Relaxed structures from a DFT study of a vacancy of Zn in ZnS (F-43m)

They can include metastable forms and reference structures, such as a clean host or a free molecule. Learned potentials proposed many of the starting structures, and made any amorphous part.

A periodic cell (S128Zn127), relaxed in DD-r2SCAN (18.4% exact exchange):
255
Lattice="-10.7866 10.7866 10.7866 10.7866 -10.7866 10.7866 10.7866 10.7866 -10.7866" pbc="T T T"
Zn 8.14 10.693 -8.14
S 6.739 9.433 -6.739
S 12.088 9.388 -6.731
Zn 13.467 8.048 -5.373
Zn 8.093 8.08 -5.413
Zn 5.404 10.787 -5.405
Zn 5.383 16.183 -5.383
S 4.05 4.06 -4.051
S 4.05 9.449 -4.051
S 9.444 9.438 -4.063
S 6.755 12.136 -4.059
S 9.432 4.033 -4.031
S 14.857 4.032 -4.024
S 6.746 6.743 -4.046
S 12.129 6.715 -4.029
S 4.047 14.82 -4.047
Zn 2.763 5.508 -2.764
Zn 5.363 2.69 -2.684
Zn 10.784 2.691 -2.685
Zn 16.193 2.695 -2.65
Zn 8.078 5.388 -2.693
Zn 13.493 5.38 -2.684
Zn 5.421 8.119 -2.707
Zn 10.777 8.088 -2.702
Zn 2.703 10.796 -2.704
Zn 8.102 10.789 -2.711
Zn 5.405 13.478 -2.707
Zn 2.699 16.171 -2.699
S 1.397 4.258 -1.397
S 12.135 9.425 -1.351
S 1.35 9.456 -1.351
S 4.055 12.136 -1.351
S 1.35 14.818 -1.351
S 9.435 1.342 -1.339
S 14.835 1.34 -1.34
S 3.995 1.355 -1.346
S 6.725 4.04 -1.343
S 12.136 4.041 -1.341
S 9.432 6.738 -1.349
S 4.078 6.791 -1.344
S 6.761 9.453 -1.347
S 4.051 17.502 -1.345
S 1.306 20.24 -1.307
Zn 2.582 2.755 -0.113
Zn 2.61 18.866 -0.081
Zn 5.372 0.028 -0.019
Zn 16.2 0.028 0.02
Zn 8.085 2.697 -0.005
Zn 13.486 2.697 0.006
Zn 5.36 5.374 -0.002
Zn 10.786 5.396 0
Zn -0.001 5.494 0
Zn 2.71 8.123 -0.001
Zn 8.081 8.079 0.002
Zn 13.49 8.079 -0.001
Zn -0.001 10.799 0
Zn 5.405 10.797 -0.002
Zn 10.786 10.774 0
Zn 2.703 13.482 -0.001
Zn -0.001 16.169 0
Zn 5.394 16.161 -0.008
S 0.745 1.505 0.747
S 6.736 1.341 1.341
S 12.136 1.342 1.34
S 17.576 1.355 1.347
S 3.975 4 1.32
S 9.435 4.041 1.342
S 14.846 4.04 1.344
S 6.721 6.726 1.345
S 12.139 6.738 1.35
S -1.309 20.24 1.308
S -1.399 4.258 1.398
S 1.363 6.795 1.365
S 9.436 9.425 1.351
S -1.353 9.456 1.352
S 4.059 9.457 1.357
S 1.352 12.137 1.354
S 6.756 12.134 1.356
S -1.352 14.818 1.351
S 4.057 14.818 1.359
S 1.35 17.502 1.352
Zn -0.115 2.755 2.583
Zn -0.082 18.866 2.611
Zn 8.086 -0.01 2.69
Zn 13.497 0.003 2.684
Zn 5.378 2.695 2.651
Zn 10.788 2.691 2.686
Zn 16.208 2.69 2.685
Zn 2.68 5.391 2.682
Zn 8.078 5.38 2.684
Zn 13.493 5.388 2.694
Zn -0.003 8.123 2.711
Zn 5.39 8.086 2.697
Zn 10.794 8.088 2.703
Zn -2.705 10.796 2.705
Zn 2.702 10.797 2.703
Zn 8.096 10.777 2.699
Zn -0.002 13.482 2.704
Zn 5.411 13.482 2.706
Zn -2.701 16.171 2.7
Zn 2.69 16.168 2.692
Zn -2.765 5.508 2.764
Zn 2.934 -0.336 2.935
S 6.73 -1.359 4.037
S 12.133 -1.333 4.026
S 4.018 1.343 4.02
S 9.429 1.347 4.03
S 14.845 1.35 4.031
S -1.348 1.355 3.997
S 1.318 4 3.976
S 6.714 4.032 4.025
S 12.139 4.033 4.031
S 4.035 6.733 4.036
S 9.442 6.715 4.029
S 14.825 6.743 4.047
S -4.049 14.82 4.048
S 4.048 17.515 4.049
S 9.441 -4.061 4.065
S -4.053 4.06 4.052
S -1.345 6.791 4.079
S -4.053 9.449 4.052
S 6.749 9.427 4.055
S 12.127 9.438 4.063
S 1.356 9.457 4.061
S -1.352 12.136 4.056
S 4.057 12.139 4.059
S 1.357 14.818 4.059
S -1.346 17.502 4.052
Zn 5.401 -5.399 5.403
Zn 10.788 -5.413 5.426
Zn 8.089 -2.7 5.396
Zn 13.493 -2.668 5.365
Zn -0.02 0.028 5.373
Zn 5.398 -0.009 5.4
Zn 10.788 0.01 5.381
Zn -2.685 2.69 5.364
Zn 2.65 2.695 5.38
Zn 8.08 2.695 5.375
Zn 13.493 2.691 5.381
Zn -0.003 5.374 5.361
Zn 5.383 5.388 5.384
Zn 10.794 5.374 5.392
Zn 8.104 8.048 5.374
Zn -2.709 8.119 5.423
Zn 2.696 8.087 5.392
Zn 13.478 8.08 5.413
Zn -5.407 10.787 5.406
Zn -0.003 10.797 5.407
Zn 5.386 10.778 5.387
Zn -2.708 13.478 5.407
Zn 2.704 13.482 5.412
Zn -5.385 16.183 5.384
Zn -0.009 16.16 5.395
S 12.13 -3.996 6.708
S 4.036 -1.359 6.732
S 9.428 -1.329 6.727
S 1.34 1.341 6.738
S 12.137 1.35 6.731
S 6.727 1.353 6.728
S -1.345 4.04 6.727
S 4.023 4.032 6.716
S 9.427 4.031 6.729
S -4.048 6.743 6.747
S 1.343 6.726 6.723
S 6.737 6.729 6.738
S 12.131 6.716 6.735
S -6.741 9.433 6.74
S 9.483 9.388 6.732
S 9.466 -6.787 6.811
S 6.75 -4.054 6.751
S 4.054 9.427 6.75
S -1.348 9.453 6.762
S -4.06 12.136 6.757
S 1.355 12.134 6.757
S 6.766 12.129 6.767
Zn 7.851 10.45 7.852
Zn 8.104 -5.395 8.105
Zn 5.394 -2.7 8.09
Zn 10.787 -2.664 8.076
Zn 2.689 -0.01 8.088
Zn 8.083 0.011 8.084
Zn -0.007 2.697 8.087
Zn 5.373 2.695 8.082
Zn 10.786 2.695 8.083
Zn -2.695 5.388 8.08
Zn 2.683 5.38 8.08
Zn 8.094 5.382 8.096
Zn 5.373 8.048 8.106
Zn -5.414 8.08 8.094
Zn 0 8.079 8.082
Zn -8.142 10.693 8.141
Zn -2.713 10.789 8.103
Zn 2.698 10.776 8.097
Zn 10.899 -8.032 8.204
Zn 10.867 8.08 8.176
S 4.063 -4.061 9.442
S 9.421 -3.992 9.423
S 6.725 -1.329 9.43
S -1.34 1.342 9.437
S 4.029 1.348 9.431
S 9.432 1.351 9.434
S -4.032 4.033 9.434
S 1.34 4.041 9.437
S 6.727 4.031 9.429
S -1.35 6.738 9.434
S 4.028 6.715 9.443
S 9.434 6.715 9.436
S -4.064 9.438 9.445
S 1.35 9.425 9.438
S 6.809 -6.787 9.467
S 6.731 9.388 9.484
S 10.039 -9.282 10.041
Zn 5.425 -5.413 10.789
Zn 8.075 -2.664 10.789
Zn 5.379 0.01 10.789
Zn -2.687 2.691 10.785
Zn 2.684 2.691 10.789
Zn 8.082 2.695 10.788
Zn -0.001 5.396 10.787
Zn 5.391 5.374 10.795
Zn -2.704 8.088 10.779
Zn 2.702 8.088 10.795
Zn -0.001 10.774 10.787
Zn 8.203 -8.032 10.9
Zn 8.175 8.08 10.868
S 6.706 -3.996 12.131
S 4.024 -1.333 12.134
S 1.338 1.342 12.137
S 6.73 1.35 12.138
S -1.342 4.041 12.137
S 4.03 4.033 12.141
S -4.03 6.715 12.131
S 1.348 6.738 12.14
S 6.734 6.716 12.132
S -6.733 9.388 12.09
S -1.352 9.425 12.136
S 4.062 9.438 12.129
Zn 5.363 -2.668 13.495
Zn 2.682 0.003 13.499
Zn 0.005 2.697 13.487
Zn 5.379 2.691 13.494
Zn -2.685 5.38 13.494
Zn 2.693 5.388 13.494
Zn -5.375 8.048 13.468
Zn -0.002 8.079 13.492
Zn 5.412 8.08 13.48
S -1.342 1.341 14.836
S 4.029 1.35 14.846
S 1.343 4.04 14.847
S 4.045 6.743 14.827
S -4.025 4.032 14.858
Zn 0.018 0.028 16.201
Zn -2.652 2.695 16.194
Zn 2.683 2.69 16.21
S 1.345 1.355 17.577

A periodic cell (S128Zn127, charge -2), relaxed in DD-r2SCAN (18.4% exact exchange):
255
Lattice="-10.7866 10.7866 10.7866 10.7866 -10.7866 10.7866 10.7866 10.7866 -10.7866" pbc="T T T"
S 9.481 9.481 -9.481
Zn 10.731 8.152 -8.153
Zn 8.152 10.73 -8.153
S 9.446 6.739 -6.739
S 6.739 9.445 -6.739
Zn 5.392 5.392 -5.392
Zn 10.784 5.4 -5.401
Zn 8.092 8.092 -5.414
Zn 5.401 10.784 -5.401
S 9.44 9.44 -4.051
S 4.047 4.046 -4.047
S 9.442 4.043 -4.044
S 14.833 4.042 -4.043
S 6.744 6.743 -4.047
S 12.139 6.741 -4.045
S 4.043 9.441 -4.044
S 6.741 12.139 -4.045
S 4.043 14.833 -4.043
Zn 5.372 2.683 -2.683
Zn 10.787 2.695 -2.696
Zn 16.201 2.694 -2.695
Zn 2.683 5.372 -2.683
Zn 8.087 5.392 -2.7
Zn 13.486 5.394 -2.7
Zn 5.392 8.087 -2.7
Zn 10.785 8.092 -2.708
Zn 2.695 10.787 -2.696
Zn 8.093 10.785 -2.708
Zn 5.394 13.486 -2.7
Zn 2.694 16.2 -2.694
S 4.034 1.351 -1.351
S 1.351 4.034 -1.351
S 6.742 4.045 -1.352
S 4.045 6.741 -1.352
S 9.44 6.742 -1.351
S 6.743 9.44 -1.351
S 9.437 1.347 -1.348
S 14.838 1.346 -1.347
S 12.137 4.043 -1.347
S 1.347 9.436 -1.348
S 4.044 12.137 -1.347
S 1.346 14.837 -1.347
Zn 5.354 0 0
Zn 10.786 0 0
Zn 16.219 0 0
Zn 8.078 2.693 0.001
Zn 13.495 2.693 -0.001
Zn 0 5.354 0
Zn 5.386 5.385 0.002
Zn 10.786 5.393 0
Zn 2.694 8.078 0.001
Zn 8.091 8.091 -0.001
Zn 0 10.786 0
Zn 5.393 10.786 0
Zn 2.694 13.495 -0.001
Zn 0 16.218 0
Zn 2.634 2.634 0.056
S 9.436 -1.348 1.347
S 14.838 -1.347 1.346
S 1.305 1.305 1.306
S 6.735 1.346 1.347
S 12.136 1.347 1.347
S 4.047 4.047 1.341
S 9.436 4.043 1.346
S 1.346 6.735 1.347
S 6.743 6.743 1.345
S -1.348 9.436 1.347
S 4.044 9.436 1.346
S 9.439 9.439 1.35
S 1.347 12.136 1.348
S -1.347 14.837 1.346
S 4.034 -1.351 1.351
S 17.538 1.351 1.351
S -1.351 4.034 1.351
S 14.831 4.045 1.352
S 12.133 6.742 1.35
S 6.743 12.133 1.35
S 4.045 14.831 1.352
S 1.351 17.538 1.351
Zn 2.634 0.055 2.634
Zn 0.056 2.634 2.634
Zn 5.372 -2.684 2.683
Zn 10.787 -2.696 2.695
Zn 16.201 -2.695 2.694
Zn 8.078 0.001 2.694
Zn 13.495 -0.002 2.694
Zn 5.372 2.694 2.694
Zn 10.786 2.695 2.695
Zn 16.201 2.683 2.683
Zn -2.683 5.372 2.683
Zn 2.694 5.372 2.694
Zn 8.087 5.394 2.699
Zn 13.486 5.392 2.699
Zn 0.001 8.078 2.694
Zn 5.394 8.087 2.699
Zn 10.788 8.092 2.708
Zn -2.696 10.787 2.695
Zn 2.695 10.786 2.695
Zn 8.093 10.788 2.708
Zn -0.002 13.495 2.694
Zn 5.392 13.486 2.699
Zn -2.695 16.2 2.694
Zn 2.683 16.201 2.683
S 4.047 -4.047 4.047
S 9.442 -4.044 4.043
S 14.833 -4.043 4.043
S 1.351 -1.351 4.035
S 6.742 -1.353 4.046
S 12.137 -1.347 4.044
S 4.047 1.34 4.047
S 9.436 1.346 4.044
S -1.351 1.351 4.035
S 14.831 1.352 4.046
S -4.047 4.046 4.047
S 1.341 4.047 4.047
S 6.74 4.042 4.043
S 12.131 4.043 4.043
S -1.353 6.741 4.046
S 4.043 6.739 4.043
S 9.434 6.741 4.045
S -4.044 9.441 4.043
S 1.346 9.436 4.044
S 6.741 9.434 4.045
S -1.347 12.137 4.044
S 4.043 12.131 4.043
S -4.043 14.833 4.043
S 1.352 14.831 4.046
Zn 5.392 -5.392 5.392
Zn 10.784 -5.401 5.401
Zn 2.683 -2.684 5.372
Zn 8.087 -2.7 5.392
Zn 13.486 -2.7 5.394
Zn 0 0 5.354
Zn 5.386 0.002 5.386
Zn 10.786 0 5.393
Zn -2.684 2.683 5.372
Zn 2.694 2.694 5.372
Zn 8.087 2.699 5.394
Zn 13.486 2.699 5.392
Zn -5.392 5.391 5.392
Zn 0.002 5.385 5.386
Zn 5.395 5.394 5.395
Zn 10.789 5.4 5.401
Zn -2.7 8.087 5.392
Zn 2.699 8.087 5.394
Zn 8.103 8.103 5.415
Zn -5.401 10.784 5.401
Zn 0 10.786 5.393
Zn 5.401 10.789 5.401
Zn -2.7 13.486 5.394
Zn 2.699 13.486 5.392
S 9.446 -6.739 6.739
S 6.744 -4.047 6.744
S 12.139 -4.045 6.741
S 4.045 -1.353 6.742
S 9.44 -1.351 6.743
S 1.346 1.346 6.735
S 6.743 1.344 6.743
S 12.133 1.35 6.743
S -1.353 4.045 6.742
S 4.043 4.042 6.74
S 9.434 4.044 6.741
S -4.047 6.743 6.744
S 1.344 6.743 6.743
S 6.74 6.739 6.74
S 12.127 6.739 6.739
S -6.739 9.445 6.739
S -1.351 9.44 6.743
S 4.045 9.434 6.741
S -4.045 12.139 6.741
S 1.35 12.133 6.743
S 6.739 12.127 6.739
S 9.436 9.435 6.752
Zn 8.092 -5.414 8.092
Zn 5.392 -2.7 8.087
Zn 10.785 -2.709 8.093
Zn 2.694 0.001 8.078
Zn 8.091 -0.001 8.091
Zn 0.001 2.693 8.078
Zn 5.394 2.699 8.087
Zn 10.788 2.708 8.093
Zn -2.7 5.392 8.087
Zn 2.699 5.394 8.087
Zn 8.103 5.414 8.103
Zn -5.414 8.092 8.092
Zn -0.001 8.091 8.091
Zn 5.415 8.103 8.103
Zn -2.709 10.785 8.093
Zn 2.708 10.788 8.093
Zn 10.731 -8.153 8.152
Zn 10.842 8.152 8.152
Zn -8.153 10.731 8.152
Zn 8.152 10.842 8.152
S 6.739 -6.739 9.446
S 9.44 -4.052 9.44
S 4.043 -4.044 9.442
S 6.743 -1.351 9.44
S 1.347 -1.348 9.437
S -1.348 1.347 9.437
S 4.044 1.346 9.436
S 9.439 1.349 9.439
S -4.044 4.043 9.442
S 1.346 4.043 9.436
S 6.741 4.044 9.434
S -6.739 6.739 9.446
S -1.351 6.742 9.44
S 4.045 6.741 9.434
S 9.436 6.752 9.436
S -4.051 9.44 9.44
S 1.35 9.439 9.439
S 6.752 9.435 9.436
S 9.481 -9.481 9.481
S -9.481 9.48 9.481
Zn 8.152 -8.153 10.731
Zn -8.153 8.152 10.731
Zn 5.401 -5.401 10.784
Zn 2.695 -2.696 10.787
Zn 8.093 -2.709 10.785
Zn 0 0 10.786
Zn 5.393 0 10.786
Zn -2.696 2.695 10.787
Zn 2.695 2.695 10.786
Zn 8.093 2.708 10.788
Zn -5.401 5.4 10.784
Zn 0 5.393 10.786
Zn 5.401 5.4 10.789
Zn -2.709 8.092 10.785
Zn 2.708 8.092 10.788
Zn 8.152 8.152 10.842
S 6.741 -4.045 12.139
S 4.044 -1.347 12.137
S 1.347 1.347 12.136
S 6.743 1.35 12.133
S -1.347 4.043 12.137
S 4.043 4.043 12.131
S -4.045 6.741 12.139
S 1.35 6.742 12.133
S 6.739 6.739 12.127
Zn 5.394 -2.7 13.486
Zn 2.694 -0.002 13.495
Zn -0.001 2.693 13.495
Zn 5.392 2.699 13.486
Zn -2.7 5.394 13.486
Zn 2.699 5.392 13.486
S 4.043 -4.043 14.833
S 1.346 -1.347 14.838
S -1.347 1.346 14.838
S 4.046 1.352 14.831
S -4.043 4.042 14.833
S 1.352 4.045 14.831
Zn 2.694 -2.695 16.201
Zn 0 0 16.219
Zn -2.695 2.694 16.201
Zn 2.683 2.683 16.201
S 1.351 1.351 17.538

A periodic cell (S128Zn127), relaxed in r2SCAN:
255
Lattice="-10.7804 10.7804 10.7804 10.7804 -10.7804 10.7804 10.7804 10.7804 -10.7804" pbc="T T T"
Zn 8.135 10.685 -8.136
S 6.735 9.427 -6.736
S 12.079 9.383 -6.729
Zn 13.459 8.046 -5.373
Zn 8.088 8.075 -5.409
Zn 5.401 10.781 -5.402
Zn 5.38 16.174 -5.381
S 9.438 9.433 -4.061
S 6.752 12.129 -4.057
S 9.426 4.031 -4.028
S 14.848 4.03 -4.022
S 4.047 4.057 -4.048
S 6.742 6.739 -4.044
S 12.122 6.713 -4.028
S 4.048 9.444 -4.049
S 4.045 14.811 -4.045
Zn 2.76 5.503 -2.761
Zn 5.359 2.688 -2.681
Zn 10.777 2.69 -2.683
Zn 8.073 5.385 -2.692
Zn 13.485 5.378 -2.683
Zn 5.417 8.114 -2.706
Zn 10.771 8.084 -2.701
Zn 2.702 10.79 -2.702
Zn 8.097 10.784 -2.71
Zn 5.403 13.47 -2.706
Zn 2.698 16.161 -2.698
Zn 16.183 2.695 -2.649
S 1.395 4.253 -1.396
S 1.35 9.451 -1.35
S 4.053 12.13 -1.35
S 9.43 1.341 -1.338
S 14.826 1.34 -1.34
S 3.991 1.354 -1.345
S 6.721 4.037 -1.343
S 12.129 4.039 -1.341
S 9.427 6.734 -1.348
S 4.075 6.786 -1.343
S 6.756 9.448 -1.346
S 12.128 9.419 -1.35
S 1.349 14.81 -1.35
S 4.049 17.492 -1.344
S 1.301 20.232 -1.302
Zn 2.576 2.751 -0.107
Zn 2.608 18.855 -0.083
Zn 5.368 0.029 -0.019
Zn 16.191 0.03 0.02
Zn 8.081 2.696 -0.005
Zn 13.478 2.696 0.006
Zn 5.356 5.37 -0.002
Zn 10.779 5.393 0
Zn -0.001 5.49 0
Zn 2.708 8.118 -0.001
Zn 8.076 8.074 0.001
Zn 13.483 8.074 0
Zn -0.001 10.793 0
Zn 5.402 10.791 -0.002
Zn 10.779 10.768 0
Zn 2.701 13.474 -0.001
Zn -0.001 16.16 0
Zn 5.391 16.151 -0.008
S 0.752 1.492 0.753
S 6.733 1.34 1.34
S 12.129 1.341 1.339
S 17.568 1.354 1.345
S 3.972 3.998 1.319
S 9.43 4.039 1.341
S 14.837 4.037 1.343
S 6.717 6.722 1.344
S 12.132 6.734 1.349
S -1.304 20.232 1.303
S -1.397 4.253 1.396
S 1.362 6.791 1.364
S 9.431 9.419 1.35
S -1.352 9.451 1.351
S 4.057 9.452 1.357
S 1.352 12.131 1.353
S 6.752 12.128 1.355
S -1.351 14.81 1.351
S 4.055 14.81 1.358
S 1.349 17.493 1.351
Zn 5.376 2.694 2.65
Zn -0.109 2.751 2.578
Zn -0.084 18.855 2.609
Zn 8.082 -0.01 2.689
Zn 13.49 0.003 2.682
Zn 10.781 2.69 2.684
Zn 16.2 2.688 2.681
Zn 2.679 5.389 2.681
Zn 8.074 5.378 2.684
Zn 13.485 5.385 2.692
Zn -0.003 8.118 2.71
Zn 5.387 8.082 2.695
Zn 10.787 8.084 2.702
Zn -2.704 10.79 2.703
Zn 2.7 10.791 2.702
Zn 8.091 10.771 2.697
Zn -0.002 13.474 2.703
Zn 5.408 13.474 2.704
Zn -2.7 16.161 2.699
Zn 2.688 16.159 2.69
Zn -2.763 5.503 2.762
Zn 2.933 -0.336 2.934
S 6.727 -1.358 4.035
S 12.126 -1.332 4.023
S 4.016 1.343 4.018
S 9.424 1.347 4.028
S 14.837 1.349 4.028
S -1.346 1.354 3.993
S 1.318 3.997 3.974
S 6.711 4.03 4.023
S 12.132 4.031 4.029
S -4.05 4.057 4.049
S 4.032 6.729 4.034
S 9.436 6.712 4.028
S 14.817 6.739 4.044
S -4.05 9.444 4.05
S -4.047 14.811 4.046
S -1.346 17.492 4.05
S 4.045 17.505 4.046
S 9.436 -4.058 4.063
S -1.345 6.786 4.076
S 6.745 9.422 4.053
S 12.121 9.433 4.062
S 1.355 9.452 4.058
S -1.352 12.13 4.054
S 4.056 12.132 4.057
S 1.356 14.81 4.056
Zn 5.398 -5.395 5.4
Zn 10.782 -5.41 5.424
Zn 8.085 -2.698 5.393
Zn 13.486 -2.667 5.362
Zn -0.021 0.029 5.369
Zn 5.394 -0.009 5.396
Zn 10.782 0.01 5.378
Zn -2.683 2.688 5.36
Zn 2.648 2.694 5.377
Zn 8.076 2.694 5.372
Zn 13.486 2.69 5.377
Zn -0.003 5.37 5.358
Zn 5.38 5.385 5.382
Zn 10.788 5.371 5.389
Zn 8.099 8.045 5.373
Zn -2.707 8.114 5.419
Zn 2.694 8.082 5.389
Zn 13.471 8.075 5.41
Zn -5.403 10.781 5.403
Zn -0.003 10.791 5.404
Zn 5.384 10.771 5.385
Zn -2.707 13.47 5.404
Zn 2.703 13.474 5.409
Zn -5.382 16.174 5.382
Zn -0.01 16.152 5.392
S 6.746 -4.051 6.747
S 12.123 -3.994 6.705
S 4.033 -1.358 6.728
S 9.423 -1.328 6.723
S 1.339 1.34 6.734
S 12.13 1.349 6.727
S 6.723 1.352 6.724
S -1.344 4.037 6.723
S 4.021 4.03 6.712
S 9.422 4.029 6.725
S -4.045 6.739 6.743
S 1.342 6.722 6.718
S 6.733 6.725 6.735
S 12.124 6.712 6.731
S -6.738 9.427 6.737
S 4.051 9.422 6.747
S 9.48 9.383 6.73
S 9.461 -6.783 6.808
S -1.348 9.448 6.758
S -4.059 12.13 6.753
S 1.354 12.128 6.753
S 6.762 12.124 6.764
Zn 7.844 10.444 7.846
Zn 8.099 -5.392 8.1
Zn 5.391 -2.698 8.086
Zn 10.781 -2.662 8.072
Zn 2.687 -0.01 8.084
Zn 8.078 0.011 8.079
Zn -0.007 2.696 8.082
Zn 5.37 2.694 8.077
Zn 10.781 2.694 8.079
Zn -2.693 5.385 8.075
Zn 2.682 5.378 8.075
Zn 8.09 5.378 8.091
Zn 5.372 8.045 8.101
Zn -5.411 8.075 8.089
Zn 0 8.074 8.077
Zn -8.138 10.685 8.137
Zn -2.711 10.784 8.099
Zn 2.696 10.771 8.093
Zn 10.887 -8.03 8.203
Zn 10.863 8.074 8.172
S 4.061 -4.058 9.437
S 9.416 -3.99 9.418
S 6.721 -1.328 9.425
S -1.34 1.341 9.431
S 4.027 1.347 9.426
S 9.427 1.35 9.428
S -4.03 4.031 9.428
S 1.34 4.039 9.431
S 6.723 4.029 9.424
S -1.35 6.734 9.429
S 4.027 6.712 9.438
S 9.429 6.712 9.431
S -4.062 9.433 9.44
S 1.349 9.419 9.432
S 6.806 -6.783 9.462
S 6.728 9.383 9.481
S 10.027 -9.29 10.028
Zn 5.422 -5.41 10.783
Zn 8.07 -2.662 10.782
Zn 5.376 0.01 10.783
Zn -2.685 2.69 10.779
Zn 2.683 2.69 10.783
Zn 8.077 2.694 10.782
Zn -0.001 5.393 10.781
Zn 5.388 5.371 10.789
Zn -2.703 8.084 10.773
Zn 2.701 8.084 10.789
Zn -0.001 10.768 10.781
Zn 8.202 -8.029 10.888
Zn 8.17 8.074 10.864
S 6.703 -3.994 12.125
S 4.022 -1.332 12.128
S 1.337 1.341 12.13
S 6.726 1.349 12.132
S -1.342 4.039 12.131
S 4.028 4.031 12.134
S -4.029 6.712 12.124
S 1.348 6.734 12.133
S 6.73 6.712 12.126
S -6.731 9.383 12.08
S -1.351 9.419 12.129
S 4.06 9.433 12.122
Zn 5.361 -2.667 13.487
Zn 2.681 0.003 13.491
Zn 0.004 2.696 13.48
Zn 5.376 2.69 13.487
Zn -2.684 5.378 13.487
Zn 2.691 5.385 13.487
Zn -5.374 8.045 13.461
Zn -0.002 8.074 13.484
Zn 5.408 8.075 13.472
S -1.341 1.34 14.828
S 4.027 1.349 14.839
S -4.023 4.03 14.849
S 1.342 4.037 14.839
S 4.043 6.739 14.818
Zn 0.019 0.029 16.192
Zn -2.65 2.694 16.185
Zn 2.68 2.688 16.202
S 1.344 1.354 17.569
